Relaxed crystal structures

PaCl5 (C2/c), relaxed in r2SCAN+rVV10:
{"group": "C2/c", "cell": {"a": 7.883, "b": 11.307, "c": 8.41, "beta": 106.9}, "sites": [["Pa", "4e", 0, 0.0727, 0.25], ["Cl", "4e", 0, 0.2939, 0.25], ["Cl", "8f", 0.0097, 0.131, 0.9374], ["Cl", "8f", 0.1717, 0.4326, 0.6573]]}

HgPaF7 (P21/m), relaxed in r2SCAN+rVV10:
{"group": "P2_1/m", "cell": {"a": 4.504, "b": 8.151, "c": 6.641, "beta": 95.6}, "sites": [["Pa", "2e", 0.4326, 0.25, 0.721], ["Hg", "2e", -0.1487, 0.25, 0.2169], ["F", "4f", 0.713, 0.4099, 0.9158], ["F", "4f", 0.2548, 0.4938, 0.6627], ["F", "2e", 0.2178, 0.25, 0.99], ["F", "2e", 0.3509, 0.25, 0.3856], ["F", "2e", 0.8774, 0.25, 0.5943]]}

Cd2Pa2O7 (Fd-3m), relaxed in r2SCAN+rVV10:
{"group": "Fd-3m", "origin": 2, "cell": {"a": 11.038}, "sites": [["Pa", "16c", 0, 0, 0], ["Cd", "16d", 0.5, 0.5, 0.5], ["O", "48f", 0.3311, 0.125, 0.125], ["O", "8b", 0.375, 0.375, 0.375]]}
